Relaxed structures from a DFT study of interstitial H in amorphous InGaZnO4 (cooled at 3 K/ps)

They can include metastable forms and reference structures, such as a clean host or a free molecule. Learned potentials proposed many of the starting structures, and made any amorphous part.

A periodic cell (Ga24HIn24O96Zn24, charge -1), relaxed in r2SCAN:
169
Lattice="12.7568 0 0 0 12.7568 0 0 0 12.7568" pbc="T T T"
Zn 2.557 10.696 0.123
O 9.595 1.137 0.246
O 12.367 8.305 0.18
O 4.87 3.979 0.356
O 2.508 8.663 0.442
Ga 8.535 9.062 0.422
O 4.745 10.388 0.356
O 9.831 10.505 0.435
O 5.216 7.373 0.542
O 1.646 5.443 0.626
O 9.496 7.487 0.635
O 5.102 0.783 0.78
Zn 12.52 4.746 0.923
Ga 4.237 8.757 1.111
In 11.876 10.191 1.192
O 11.851 2.956 1.281
Ga 8.405 4.368 1.292
Zn 5.228 5.635 1.28
In 6.189 11.696 1.294
Zn 5.702 2.591 1.443
O 2.516 2.393 1.509
In 1.148 7.439 1.51
Zn 12.571 0.998 1.66
O 7.098 5.525 1.814
O 2.392 11.824 1.794
O 7.596 2.767 1.912
O 7.61 9.735 1.897
Zn 8.935 1.258 2.018
Zn 2.447 4.311 2.039
O 12.217 6.219 2.18
O 11.473 12.093 2.214
O 9.866 4.818 2.3
O 7.846 12.463 2.405
In 3.562 0.777 2.529
In 10.284 6.95 2.616
O 0.534 9.285 2.634
In 9.299 10.971 2.659
O 10.63 9.284 2.769
O 4.045 5.245 2.874
O 3.875 8.936 2.955
O 5.033 12.048 3.085
O 4.889 2.378 3.216
In 11.206 3.293 3.256
O 1.994 6.839 3.329
In 1.902 10.641 3.4
O 1.1 3.893 3.502
O 12.595 1.404 3.578
Ga 7.263 6.109 3.555
O 9.65 1.966 3.714
Ga 3.865 7.097 3.681
O 8.568 7.409 3.682
Zn 7.184 8.805 3.659
O 5.832 7.258 3.825
Zn 7.777 2.848 3.894
Ga 4.528 3.898 4.121
Ga 11.98 9.293 4.079
Zn 4.768 10.328 4.077
Zn 6.706 12.433 4.076
Ga 11.677 12.509 4.143
In 0.396 5.763 4.266
O 2.555 0.965 4.49
Ga 1.277 2.351 4.535
O 7.897 4.671 4.523
O 11.845 7.409 4.512
O 6.651 10.47 4.538
O 0.067 11.026 4.549
O 9.876 11.794 4.492
O 11.435 4.564 4.839
O 7.302 1.264 4.947
H 5.652 4.601 4.938
O 3.102 10.679 5.101
O 3.186 3.775 5.427
Zn 9.673 4.825 5.519
O 3.563 7.04 5.508
In 9.33 0.978 5.722
O 11.064 9.451 5.737
O 11.374 0.574 5.855
Ga 2.893 5.463 6.24
Ga 11.068 7.642 6.175
In 2.975 12.518 6.242
O 0.714 2.552 6.299
Zn 6.953 4.391 6.305
Zn 9.596 10.662 6.272
O 8.814 3.184 6.377
O 1.073 5.678 6.448
O 9.637 6.556 6.404
O 8.236 9.207 6.486
O 5.209 12.262 6.509
Zn 6.284 1.158 6.559
O 1.068 8.883 6.609
Zn 5.216 7.082 6.69
O 5.142 9.004 6.685
In 6.593 10.481 6.711
O 6.893 6.245 6.798
In 3.099 9.158 6.774
O 8.225 12.102 6.777
In 12.641 10.533 6.89
Ga 12.674 1.049 7.046
O 1.013 12.309 6.996
Zn 3.782 2.845 7.09
O 5.821 3.007 7.114
Ga 8.181 7.477 7.084
Zn 0.198 4.093 7.469
O 4.243 5.49 7.49
O 10.857 11.086 7.834
O 3.417 1.093 7.937
O 11.699 7.631 7.883
O 9.887 1.326 8.105
Ga 9.496 3.161 8.072
O 3.23 10.987 8.098
O 11.011 4.15 8.17
In 0.895 7.144 8.206
O 2.873 7.754 8.345
O 2.538 3.642 8.432
O 6.566 0.991 8.627
In 4.878 12.344 8.661
O 12.637 1.597 8.802
In 8.322 12.498 8.825
Ga 6.459 2.818 8.928
O 8.429 7.775 8.895
O 6.666 10.877 8.95
Ga 3.758 4.872 9.114
Zn 10.298 7.518 9.129
O 8.098 3.638 9.218
O 0.367 5.203 9.22
O 0.275 10.328 9.284
Ga 1.989 11.105 9.431
In 1.987 1.949 9.556
Ga 11.068 10.628 9.591
Ga 10.953 1.288 9.697
O 5.12 3.787 9.726
Zn 8.02 9.408 9.709
Ga 11.49 4.602 9.98
O 9.229 10.908 10.034
O 10.106 5.941 10.306
O 1.645 12.7 10.253
In 3.282 7.992 10.374
O 9.04 0.865 10.453
O 1.205 7.4 10.486
O 5.206 8.578 10.518
O 11.088 8.869 10.502
O 10.996 2.895 10.647
O 3.442 5.812 10.638
O 11.397 12.371 10.645
Zn 8.442 5.016 10.665
O 4.776 12.209 10.71
O 2.51 10.014 10.87
O 1.297 3.255 11.205
In 1.423 5.346 11.213
In 0.445 9.169 11.157
In 5.835 10.44 11.187
O 3.417 1.824 11.302
O 6.734 5.527 11.333
O 6.363 2.266 11.358
Ga 5.616 4.07 11.482
Ga 0.296 12.489 11.475
Zn 6.266 7.352 11.621
O 7.556 8.915 11.64
Ga 4.988 0.993 11.701
Zn 8.242 2.103 11.712
O 12.06 5.321 11.837
In 9.26 12.076 11.899
In 10.928 7.101 11.954
O 7.18 11.757 12.2
O 8.917 3.882 12.335
O 0.418 10.906 12.429
Ga 2.067 2.218 12.516
Zn 10.691 2.793 12.527
O 0.638 0.986 12.716

A periodic cell (Ga24HIn24O96Zn24, charge -1), relaxed in HSE06:
169
Lattice="12.7568 0 0 0 12.7568 0 0 0 12.7568" pbc="T T T"
O 9.586 1.123 0.244
O 12.38 8.313 0.182
Zn 2.544 10.682 0.157
O 4.897 3.986 0.346
Ga 8.543 9.067 0.415
O 4.751 10.386 0.368
O 9.836 10.511 0.428
O 5.21 7.367 0.534
O 2.507 8.671 0.476
O 1.633 5.457 0.628
O 9.518 7.5 0.612
O 5.098 0.782 0.769
Zn 12.509 4.764 0.922
Ga 4.243 8.75 1.114
In 11.877 10.187 1.192
O 11.838 2.969 1.286
Ga 8.399 4.355 1.289
Zn 5.24 5.637 1.286
In 6.177 11.712 1.288
Zn 5.69 2.587 1.443
O 2.525 2.393 1.498
In 1.149 7.45 1.528
Zn 12.546 1.002 1.653
O 7.108 5.515 1.821
O 2.393 11.836 1.822
O 7.588 2.765 1.921
O 7.639 9.72 1.904
Zn 8.908 1.248 2.012
Zn 2.44 4.316 2.036
O 12.208 6.237 2.182
O 11.473 12.085 2.212
O 9.862 4.817 2.281
O 7.845 12.438 2.395
In 3.559 0.787 2.537
In 10.277 6.947 2.586
O 0.539 9.309 2.646
In 9.303 10.96 2.648
O 10.638 9.284 2.758
O 4.045 5.247 2.872
O 3.92 8.902 2.954
O 5.035 12.062 3.072
O 4.869 2.382 3.212
In 11.176 3.295 3.245
O 1.993 6.829 3.328
In 1.844 10.71 3.43
O 1.116 3.895 3.514
O 12.572 1.407 3.575
Ga 7.282 6.097 3.559
O 9.648 1.958 3.704
Ga 3.874 7.091 3.685
O 8.585 7.396 3.664
Zn 7.175 8.789 3.651
O 5.853 7.234 3.834
Zn 7.785 2.846 3.904
Ga 4.519 3.902 4.116
Ga 11.972 9.287 4.075
Zn 4.741 10.343 4.053
Zn 6.716 12.411 4.072
Ga 11.648 12.516 4.138
In 0.397 5.76 4.258
O 2.538 0.962 4.49
Ga 1.25 2.341 4.526
O 7.909 4.668 4.539
O 11.873 7.413 4.524
O 6.622 10.457 4.54
O 9.862 11.792 4.476
O 0.035 11.038 4.551
O 11.435 4.566 4.809
O 7.303 1.251 4.946
H 5.674 4.597 4.899
O 3.083 10.698 5.092
O 3.21 3.789 5.441
Zn 9.686 4.825 5.536
O 3.572 7.031 5.505
In 9.322 0.977 5.718
O 11.065 9.447 5.732
O 11.354 0.579 5.853
Ga 2.899 5.468 6.243
Ga 11.082 7.643 6.171
In 2.967 12.524 6.248
O 0.696 2.55 6.288
Zn 6.944 4.411 6.311
Zn 9.593 10.656 6.274
O 8.839 3.163 6.377
O 1.081 5.678 6.449
O 9.643 6.569 6.398
O 8.218 9.213 6.473
O 5.207 12.255 6.518
Zn 6.293 1.149 6.562
O 1.074 8.914 6.621
Zn 5.207 7.091 6.711
O 5.122 9.016 6.717
In 6.582 10.476 6.706
O 6.893 6.261 6.817
In 3.092 9.182 6.784
O 8.234 12.111 6.784
In 12.639 10.539 6.883
Ga 12.664 1.05 7.039
O 1.001 12.313 6.968
Zn 3.785 2.844 7.096
O 5.83 3.007 7.114
Ga 8.189 7.486 7.079
Zn 0.192 4.099 7.46
O 4.225 5.504 7.513
O 10.869 11.059 7.834
O 3.421 1.082 7.927
O 11.716 7.611 7.873
O 9.899 1.318 8.128
Ga 9.504 3.144 8.075
O 3.219 10.999 8.107
O 11.013 4.141 8.176
In 0.899 7.135 8.21
O 2.854 7.772 8.34
O 2.553 3.62 8.45
O 6.566 0.991 8.626
In 4.881 12.34 8.655
O 12.648 1.587 8.797
In 8.317 12.494 8.828
Ga 6.462 2.817 8.919
O 8.459 7.802 8.877
O 6.673 10.88 8.94
Ga 3.759 4.856 9.127
Zn 10.317 7.516 9.129
O 8.102 3.627 9.21
O 0.37 5.204 9.223
O 0.274 10.341 9.312
Ga 1.991 11.102 9.45
In 1.982 1.944 9.563
Ga 11.078 10.633 9.596
Ga 10.966 1.284 9.701
O 5.134 3.788 9.73
Zn 8.019 9.416 9.713
Ga 11.497 4.6 9.981
O 9.242 10.913 10.033
O 10.12 5.942 10.31
O 1.642 12.699 10.256
In 3.279 7.991 10.352
O 9.032 0.845 10.455
O 1.209 7.406 10.489
O 5.19 8.591 10.53
O 11.104 8.865 10.505
O 11.004 2.891 10.648
O 3.422 5.822 10.623
O 11.404 12.378 10.644
Zn 8.454 5.01 10.658
O 4.8 12.21 10.697
O 2.508 10 10.876
O 1.316 3.264 11.207
In 1.422 5.353 11.219
In 0.455 9.17 11.162
In 5.824 10.439 11.202
O 3.403 1.801 11.299
O 6.746 5.533 11.315
O 6.358 2.259 11.361
Ga 5.647 4.068 11.479
Ga 0.298 12.483 11.477
Zn 6.261 7.356 11.621
O 7.553 8.922 11.641
Ga 4.98 0.994 11.694
Zn 8.237 2.09 11.702
O 12.064 5.335 11.833
In 10.949 7.113 11.944
In 9.247 12.07 11.896
O 7.18 11.733 12.212
O 8.903 3.867 12.334
O 0.419 10.905 12.436
Ga 2.062 2.211 12.514
Zn 10.679 2.782 12.527
O 0.629 0.987 12.713

A periodic cell (Ga24HIn24O96Zn24, charge -1), relaxed in r2SCAN:
169
Lattice="12.7568 0 0 0 12.7568 0 0 0 12.7568" pbc="T T T"
Zn 2.589 10.667 0.076
O 12.385 8.273 0.196
O 9.636 1.15 0.269
O 4.881 3.961 0.372
O 2.512 8.628 0.425
O 4.828 10.352 0.404
O 9.862 10.475 0.44
O 5.202 7.384 0.489
Ga 8.569 9.037 0.452
O 1.637 5.464 0.631
O 9.527 7.46 0.696
O 5.166 0.767 0.78
Zn 12.535 4.764 0.945
Ga 4.232 8.749 1.117
Zn 5.241 5.659 1.197
In 11.871 10.146 1.211
O 11.696 3.058 1.313
Ga 8.379 4.376 1.309
In 6.23 11.684 1.331
Zn 5.745 2.565 1.414
In 1.151 7.458 1.546
Zn 12.25 1.051 1.599
O 2.505 2.466 1.551
O 2.448 11.821 1.643
O 7.1 5.575 1.77
O 7.601 2.781 1.947
O 7.682 9.701 1.949
Zn 8.908 1.28 2.03
Zn 2.514 4.393 2.064
O 12.186 6.21 2.221
O 11.397 12.07 2.226
In 3.583 0.798 2.387
O 9.69 4.84 2.511
O 7.861 12.471 2.458
In 10.26 6.947 2.718
O 0.587 9.357 2.65
In 9.322 10.974 2.672
O 4.155 5.326 2.842
O 10.646 9.257 2.833
O 3.843 8.984 2.932
O 5.03 12.094 3.088
O 4.938 2.352 3.201
In 11.027 3.364 3.319
O 2.04 6.808 3.328
In 1.874 10.884 3.377
O 12.355 1.488 3.514
O 1.185 3.923 3.481
Ga 7.107 6.083 3.544
Ga 3.886 7.197 3.684
Zn 7.247 8.794 3.734
O 9.515 2.005 3.803
O 8.504 7.26 3.79
O 5.808 7.36 3.755
Zn 7.658 2.81 3.991
Ga 4.784 3.977 3.961
Zn 4.742 10.357 4.029
O 2.258 0.784 4.081
Ga 12.06 9.31 4.092
Zn 6.683 12.448 4.109
Ga 11.639 12.533 4.151
Ga 1.145 2.281 4.302
In 0.459 5.745 4.289
O 6.594 4.444 4.413
O 11.941 7.427 4.541
O 6.619 10.474 4.506
O 0.07 11.103 4.544
O 9.878 11.807 4.52
O 11.56 4.54 4.898
O 7.288 1.216 5.083
O 3.11 10.804 5.075
O 3.566 4.073 5.322
O 3.65 7.24 5.523
In 9.322 0.881 5.755
O 11.16 9.495 5.752
O 11.407 0.604 5.873
In 3.087 0.047 5.98
O 0.844 2.542 6.145
Zn 10.251 4.77 6.237
Ga 3.075 5.636 6.193
Ga 11.16 7.704 6.191
O 8.688 3.473 6.345
O 8.282 9.183 6.309
Zn 9.667 10.63 6.3
O 1.246 5.702 6.443
O 9.726 6.613 6.356
Zn 6.894 4.423 6.471
Zn 6.141 1.148 6.619
O 6.908 6.312 6.647
O 1.093 8.947 6.598
O 5.271 12.156 6.615
Zn 3.702 2.685 6.674
In 6.676 10.479 6.666
In 3.127 9.3 6.773
O 8.3 12.005 6.823
Zn 5.255 7.213 6.898
O 5.179 9.09 6.866
In 12.734 10.643 6.888
Ga 0.02 1.096 6.986
Ga 8.238 7.487 6.981
O 1.158 12.394 6.973
O 5.749 3.002 7.185
Zn 0.732 4.018 7.496
O 4.315 5.59 7.553
O 10.922 11.122 7.836
H 3.584 1.17 7.914
O 11.745 7.572 7.903
O 9.785 1.36 8.039
Ga 9.232 3.134 8.102
O 10.712 4.212 8.126
In 0.959 7.194 8.159
O 3.23 10.941 8.211
O 2.572 3.497 8.27
O 2.91 7.823 8.314
O 6.582 0.898 8.637
O 12.64 1.687 8.728
O 8.468 7.801 8.796
In 4.969 12.058 8.751
O 3.726 1.043 8.874
In 8.323 12.452 8.86
Ga 6.288 2.674 9.019
Ga 3.721 4.785 9.047
O 6.759 10.796 9.025
O 0.345 5.113 9.137
Zn 10.317 7.521 9.133
O 7.919 3.574 9.305
O 0.285 10.329 9.306
Ga 1.987 11.136 9.499
Ga 10.951 1.317 9.614
Ga 11.113 10.633 9.588
In 1.993 1.951 9.715
Zn 8.077 9.373 9.729
O 4.983 3.703 9.79
Ga 11.437 4.61 9.86
O 9.287 10.886 10.056
O 10.075 5.941 10.311
In 3.293 7.981 10.346
O 1.557 12.703 10.323
O 9.06 0.871 10.445
O 1.189 7.391 10.423
O 3.364 5.776 10.545
O 5.22 8.561 10.516
O 11.097 8.838 10.51
O 10.962 2.924 10.572
O 11.387 12.421 10.61
Zn 8.416 5.002 10.665
O 4.831 12.09 10.825
O 2.49 9.998 10.917
O 1.29 3.276 11.236
In 1.381 5.371 11.209
In 0.445 9.147 11.17
O 6.322 2.214 11.328
O 6.695 5.495 11.306
In 5.93 10.366 11.283
O 3.335 1.743 11.497
Ga 5.583 4.037 11.483
Ga 0.231 12.498 11.544
Zn 6.269 7.322 11.598
Ga 4.937 0.931 11.705
Zn 8.221 2.097 11.682
O 7.613 8.843 11.652
O 12.049 5.309 11.822
In 9.329 12.081 11.907
In 10.923 7.08 11.975
O 7.285 11.692 12.272
O 8.887 3.883 12.352
O 0.335 10.894 12.431
Zn 10.678 2.851 12.46
Ga 1.969 2.24 12.612
O 0.485 1.059 12.75

A periodic cell (Ga24HIn24O96Zn24, charge -1), relaxed in HSE06:
169
Lattice="12.7568 0 0 0 12.7568 0 0 0 12.7568" pbc="T T T"
Zn 2.566 10.653 0.108
O 12.397 8.281 0.197
O 9.63 1.139 0.262
O 4.9 3.971 0.353
Ga 8.581 9.047 0.442
O 4.844 10.351 0.418
O 9.872 10.483 0.431
O 5.198 7.381 0.49
O 2.515 8.638 0.461
O 1.623 5.477 0.634
O 9.546 7.473 0.668
O 5.158 0.771 0.774
Zn 12.52 4.783 0.949
Ga 4.242 8.749 1.121
Zn 5.244 5.659 1.203
In 11.874 10.144 1.21
O 11.687 3.065 1.318
Ga 8.374 4.358 1.301
In 6.22 11.708 1.323
Zn 5.731 2.571 1.41
O 2.517 2.467 1.539
Zn 12.245 1.057 1.6
In 1.152 7.468 1.558
O 2.453 11.827 1.67
O 7.105 5.559 1.765
O 7.595 2.773 1.947
Zn 8.892 1.27 2.023
O 7.719 9.685 1.957
Zn 2.503 4.398 2.063
O 12.176 6.233 2.225
O 11.393 12.066 2.225
In 3.584 0.807 2.394
O 7.865 12.448 2.448
O 9.695 4.835 2.479
In 10.246 6.943 2.679
O 0.591 9.382 2.655
In 9.333 10.966 2.661
O 4.155 5.322 2.843
O 10.655 9.253 2.82
O 3.883 8.957 2.934
O 5.038 12.106 3.078
O 4.93 2.362 3.197
In 11.005 3.363 3.314
O 2.038 6.798 3.321
In 1.836 10.936 3.397
O 12.341 1.491 3.515
O 1.188 3.927 3.491
Ga 7.12 6.069 3.532
Ga 3.892 7.188 3.685
Zn 7.232 8.777 3.715
O 9.512 1.998 3.798
O 8.516 7.241 3.77
O 5.821 7.331 3.762
Zn 7.651 2.792 3.991
Ga 4.786 3.982 3.964
Zn 4.721 10.373 4.019
O 2.243 0.793 4.067
Ga 12.058 9.305 4.083
Zn 6.701 12.419 4.105
Ga 11.619 12.538 4.146
Ga 1.127 2.285 4.302
In 0.453 5.745 4.28
O 6.598 4.439 4.409
O 6.602 10.456 4.511
O 0.047 11.113 4.541
O 9.866 11.802 4.508
O 11.98 7.438 4.558
O 11.546 4.55 4.87
O 7.296 1.195 5.087
O 3.094 10.829 5.067
O 3.58 4.076 5.329
O 3.655 7.226 5.517
In 9.316 0.855 5.75
O 11.162 9.494 5.742
O 11.389 0.608 5.868
In 3.07 0.068 5.968
O 0.822 2.541 6.14
Zn 10.255 4.781 6.236
Ga 3.072 5.634 6.191
Ga 11.175 7.71 6.187
O 8.691 3.488 6.349
O 8.267 9.184 6.326
Zn 9.663 10.614 6.308
O 1.249 5.701 6.445
O 9.736 6.63 6.359
Zn 6.904 4.431 6.467
Zn 6.149 1.13 6.625
O 1.106 8.977 6.62
O 5.284 12.138 6.636
Zn 3.711 2.692 6.687
O 6.909 6.319 6.689
In 6.665 10.47 6.665
In 3.126 9.329 6.795
O 8.306 12 6.835
Zn 5.245 7.212 6.889
O 5.162 9.095 6.869
In 12.732 10.649 6.876
O 1.14 12.395 6.945
Ga 0.007 1.096 6.98
Ga 8.246 7.489 6.995
O 5.756 2.996 7.177
Zn 0.746 4.02 7.499
O 4.289 5.595 7.564
O 10.938 11.095 7.834
H 3.56 1.13 7.923
O 11.765 7.565 7.893
O 9.784 1.36 8.043
Ga 9.239 3.129 8.093
O 10.714 4.207 8.123
In 0.965 7.191 8.161
O 3.227 10.946 8.24
O 2.573 3.485 8.283
O 2.897 7.837 8.314
O 6.582 0.901 8.643
O 12.64 1.674 8.724
O 8.499 7.82 8.796
In 4.97 12.058 8.754
O 3.72 1.038 8.875
In 8.311 12.448 8.863
Ga 6.291 2.68 9.002
O 6.76 10.8 9.032
Ga 3.718 4.777 9.053
O 0.345 5.115 9.144
Zn 10.342 7.519 9.133
O 7.925 3.565 9.296
O 0.282 10.341 9.339
Ga 1.987 11.132 9.526
Ga 10.953 1.316 9.61
Ga 11.121 10.641 9.592
In 1.995 1.944 9.722
Zn 8.078 9.38 9.737
O 4.995 3.708 9.786
Ga 11.439 4.605 9.853
O 9.299 10.892 10.054
O 10.093 5.938 10.312
In 3.289 7.981 10.331
O 1.55 12.705 10.328
O 9.056 0.855 10.44
O 1.193 7.397 10.427
O 3.342 5.781 10.531
O 5.199 8.572 10.538
O 11.109 8.833 10.516
O 10.967 2.921 10.569
O 11.389 12.43 10.609
Zn 8.426 4.999 10.655
O 4.856 12.095 10.822
O 2.484 9.987 10.932
O 1.311 3.28 11.234
In 1.377 5.374 11.214
In 0.448 9.148 11.173
O 6.318 2.215 11.333
O 6.704 5.503 11.287
In 5.922 10.367 11.297
O 3.327 1.725 11.495
Ga 5.609 4.041 11.473
Ga 0.226 12.498 11.545
Zn 6.264 7.328 11.604
Ga 4.934 0.936 11.7
Zn 8.219 2.089 11.662
O 7.606 8.855 11.657
O 12.054 5.322 11.824
In 9.32 12.078 11.902
In 10.944 7.09 11.963
O 8.878 3.87 12.346
O 7.288 11.675 12.284
O 0.333 10.897 12.437
Zn 10.669 2.842 12.46
Ga 1.97 2.234 12.609
O 0.484 1.058 12.751

A periodic cell (Ga24HIn24O96Zn24, charge -1), relaxed in r2SCAN:
169
Lattice="12.7568 0 0 0 12.7568 0 0 0 12.7568" pbc="T T T"
Zn 2.628 10.613 0.065
O 12.429 8.262 0.201
O 4.758 4.051 0.334
O 4.816 10.35 0.324
O 10.099 0.949 0.442
O 2.581 8.559 0.381
Ga 8.567 9.019 0.437
O 9.866 10.445 0.44
O 5.369 7.404 0.506
O 1.667 5.429 0.615
O 9.524 7.428 0.676
O 5.133 0.705 0.79
Zn 12.565 4.738 0.927
Ga 4.304 8.723 1.066
Zn 5.302 5.671 1.188
In 11.898 10.114 1.2
Zn 5.714 2.589 1.269
O 11.7 3.07 1.266
Ga 8.398 4.33 1.309
In 6.228 11.622 1.33
Zn 12.001 0.956 1.437
O 2.566 2.383 1.455
In 1.19 7.443 1.544
O 2.472 11.753 1.62
O 7.597 2.701 1.846
Zn 8.925 1.226 1.943
O 7.107 5.482 1.872
Zn 2.607 4.311 1.964
O 7.694 9.644 1.968
O 12.212 6.182 2.205
In 3.599 0.714 2.334
O 11.412 11.935 2.281
O 7.901 12.412 2.415
O 9.696 4.801 2.527
In 10.28 6.911 2.691
O 0.639 9.376 2.655
In 9.364 10.918 2.687
O 4.197 5.33 2.836
O 10.675 9.179 2.82
O 4.007 8.87 2.887
O 4.907 2.386 3.146
O 5.071 12.035 3.097
In 11.049 3.302 3.273
O 2.052 6.778 3.315
O 12.376 1.414 3.413
O 1.294 3.833 3.421
In 1.819 11.03 3.428
O 9.507 1.974 3.732
Ga 7.173 6.007 3.652
Ga 3.901 7.138 3.667
Zn 7.599 2.705 3.846
O 8.55 7.222 3.807
Zn 7.266 8.734 3.756
Ga 4.781 3.996 3.991
O 5.853 7.248 3.995
Zn 4.767 10.289 4.025
O 2.283 0.573 4.075
Ga 1.206 2.143 4.144
Ga 12.098 9.247 4.071
Zn 6.776 12.333 4.1
Ga 11.629 12.516 4.152
In 0.522 5.651 4.264
O 6.628 4.332 4.468
O 9.871 11.816 4.549
O 12.024 7.361 4.553
O 6.651 10.407 4.556
O 0.041 11.079 4.588
H 4.515 1.685 4.687
O 11.662 4.406 4.889
O 7.29 1.176 5.02
O 3.122 10.65 5.063
O 3.583 4.113 5.358
O 3.604 7.227 5.507
O 4.375 1.494 5.642
In 9.327 0.971 5.749
O 11.155 9.438 5.714
O 11.434 0.725 5.827
O 1.178 2.401 6.049
Zn 10.344 4.7 6.213
Ga 11.232 7.659 6.189
In 3.135 12.472 6.198
Ga 3.068 5.637 6.263
Zn 9.684 10.658 6.296
O 8.918 3.265 6.381
O 9.822 6.54 6.399
O 8.34 9.179 6.38
Zn 6.12 1.084 6.518
Zn 6.977 4.288 6.483
O 1.227 5.627 6.483
O 7.096 6.219 6.489
Zn 5.437 7.127 6.464
O 1.143 8.868 6.634
Zn 3.166 2.673 6.693
O 5.29 12.022 6.652
O 5.249 8.972 6.835
In 3.196 9.141 6.797
In 6.697 10.427 6.759
Ga 0.135 1.07 6.867
In 12.739 10.525 6.875
O 8.317 12.076 6.858
O 1.133 12.294 6.927
Ga 8.324 7.452 6.989
O 4.437 5.617 7.498
Zn 0.605 4.007 7.63
O 10.963 11.104 7.791
O 11.77 7.645 7.927
O 3.397 1.038 8.04
O 10.895 4.187 8.136
O 3.256 10.94 8.139
O 9.903 1.315 8.205
Ga 9.408 3.105 8.184
In 0.956 7.15 8.21
O 2.535 3.662 8.314
O 2.915 7.725 8.367
O 6.514 1.151 8.479
Ga 6.43 3.078 8.474
O 0.058 1.848 8.554
In 4.898 12.344 8.701
O 8.475 7.792 8.814
In 8.286 12.555 8.893
Ga 3.834 4.855 9.005
O 6.767 10.888 9.048
Zn 10.339 7.562 9.145
O 0.358 5.192 9.215
O 0.299 10.319 9.291
O 8.098 3.524 9.441
Ga 2.011 11.103 9.446
Ga 11.244 1.365 9.527
In 2.179 1.917 9.574
O 5.077 3.639 9.643
Ga 11.134 10.684 9.561
Zn 8.152 9.42 9.718
Ga 11.478 4.641 9.957
O 9.337 10.943 10.056
O 1.609 12.705 10.234
O 10.1 5.966 10.311
In 3.322 7.955 10.392
O 1.254 7.367 10.498
O 5.23 8.58 10.505
O 11.118 8.85 10.523
O 11.475 12.51 10.489
O 8.849 0.827 10.607
O 11.015 2.893 10.556
O 3.486 5.718 10.585
Zn 8.419 5.14 10.699
O 4.854 12.197 10.734
O 2.513 10.003 10.888
O 1.326 3.221 11.138
In 0.461 9.137 11.149
Zn 8.107 2.409 11.225
In 1.458 5.318 11.211
In 5.928 10.416 11.179
O 6.657 5.493 11.259
O 3.39 1.751 11.372
Ga 5.466 4.069 11.413
Zn 6.314 7.348 11.548
Ga 0.294 12.491 11.488
O 7.655 8.848 11.609
Ga 4.99 0.967 11.726
O 6.26 2.338 11.667
O 12.081 5.309 11.807
In 10.96 7.089 11.986
In 9.297 12.097 11.966
O 8.927 3.895 12.338
O 7.261 11.64 12.285
Zn 10.621 2.758 12.44
O 0.313 10.886 12.376
Ga 1.974 2.183 12.522
O 0.517 1.008 12.733
